Relaxed point defects in HfSi (Pnma)

Each is one defect in a periodic cell, named by the atoms that it adds and removes. Nearby atoms may have rearranged, and its site needn't be the most stable one. Unless it was free, the lattice is the bulk crystal's, which may come from another functional.

Li in place of one Hf atom (Hf23LiSi24), relaxed in r2SCAN:
48
Lattice="6.8684 -3.7717 -5.2262 13.7368 -7.5434 0 -6.8684 -7.5434 0" pbc="T T T"
Hf 8.064 -14.14 -4.576
Hf 14.955 -14.14 -4.565
Li 1.2 -10.37 -4.615
Hf 8.075 -10.375 -4.564
Hf 14.947 -10.362 -4.564
Hf 8.085 -6.596 -4.559
Si 10.009 -16.015 -4.496
Si 10.016 -12.261 -4.497
Si 16.881 -12.253 -4.494
Si 3.122 -12.234 -4.514
Si 3.121 -8.504 -4.516
Si 10.019 -8.484 -4.496
Si -0.256 -8.513 -3.355
Si 6.605 -4.68 -3.352
Hf 11.521 -14.138 -3.256
Si 6.581 -12.264 -3.341
Si 13.454 -12.252 -3.329
Hf 4.665 -10.373 -3.253
Hf 11.513 -10.37 -3.252
Si 6.582 -8.483 -3.329
Si 13.445 -8.477 -3.342
Hf 4.652 -6.596 -3.261
Hf 11.518 -6.6 -3.274
Hf 4.62 -2.819 -3.257
Hf 9.109 -16.027 -1.96
Hf 2.231 -12.257 -1.952
Hf 9.112 -12.259 -1.959
Hf 2.237 -8.484 -1.953
Hf 2.233 -4.708 -1.951
Si 7.163 -14.141 -1.888
Si 0.309 -10.368 -1.896
Si 7.171 -10.378 -1.877
Si 14.039 -10.365 -1.87
Hf 9.101 -8.489 -1.948
Si 0.3 -6.606 -1.892
Si 7.159 -6.591 -1.893
Hf 5.649 -12.259 -0.661
Si 3.737 -10.37 -0.729
Si 10.606 -10.377 -0.704
Hf -1.193 -8.488 -0.658
Hf 5.668 -8.487 -0.652
Hf 12.519 -8.477 -0.656
Si -3.143 -6.598 -0.724
Si 3.73 -6.603 -0.721
Si 10.595 -6.595 -0.719
Hf -1.188 -4.712 -0.65
Hf 5.662 -4.708 -0.66
Si 3.735 -2.82 -0.711

Li in place of one Si atom (Hf24LiSi23), relaxed in r2SCAN:
48
Lattice="6.8684 -3.7717 -5.2262 13.7368 -7.5434 0 -6.8684 -7.5434 0" pbc="T T T"
Hf 14.941 -14.141 -4.572
Hf 1.226 -10.372 -4.591
Hf 8.076 -10.375 -4.573
Hf 14.942 -10.365 -4.578
Hf 8.067 -6.605 -4.572
Si 10.01 -16.029 -4.499
Hf 8.083 -14.137 -4.519
Si 3.146 -12.271 -4.512
Si 10.018 -12.254 -4.498
Si 16.87 -12.255 -4.503
Si 3.142 -8.479 -4.504
Si 10.012 -8.478 -4.51
Hf 11.52 -14.147 -3.279
Si 6.572 -12.254 -3.327
Si 13.448 -12.254 -3.338
Hf 4.623 -10.369 -3.271
Hf 11.508 -10.368 -3.272
Si -0.261 -8.532 -3.289
Si 6.573 -8.489 -3.339
Si 13.445 -8.484 -3.327
Hf 4.641 -6.594 -3.276
Hf 11.513 -6.601 -3.271
Si 6.607 -4.669 -3.287
Hf 4.611 -2.832 -3.291
Hf 9.095 -16.031 -1.954
Hf 2.246 -12.289 -1.964
Hf 9.095 -12.263 -1.957
Hf 2.249 -8.458 -1.958
Hf 9.089 -8.488 -1.962
Hf 2.225 -4.708 -1.954
Si 7.148 -14.141 -1.871
Li 0.265 -10.373 -1.919
Si 7.154 -10.378 -1.889
Si 14.027 -10.368 -1.89
Si 0.288 -6.607 -1.899
Si 7.15 -6.6 -1.898
Si 3.772 -2.83 -0.751
Si 3.684 -10.375 -0.733
Si 10.593 -10.372 -0.729
Hf 5.655 -8.502 -0.66
Si -3.135 -6.604 -0.729
Si 3.734 -6.599 -0.734
Si 10.599 -6.603 -0.733
Hf -1.205 -4.711 -0.662
Hf 5.654 -12.244 -0.647
Hf -1.212 -8.466 -0.644
Hf 12.53 -8.494 -0.648
Hf 5.652 -4.742 -0.642
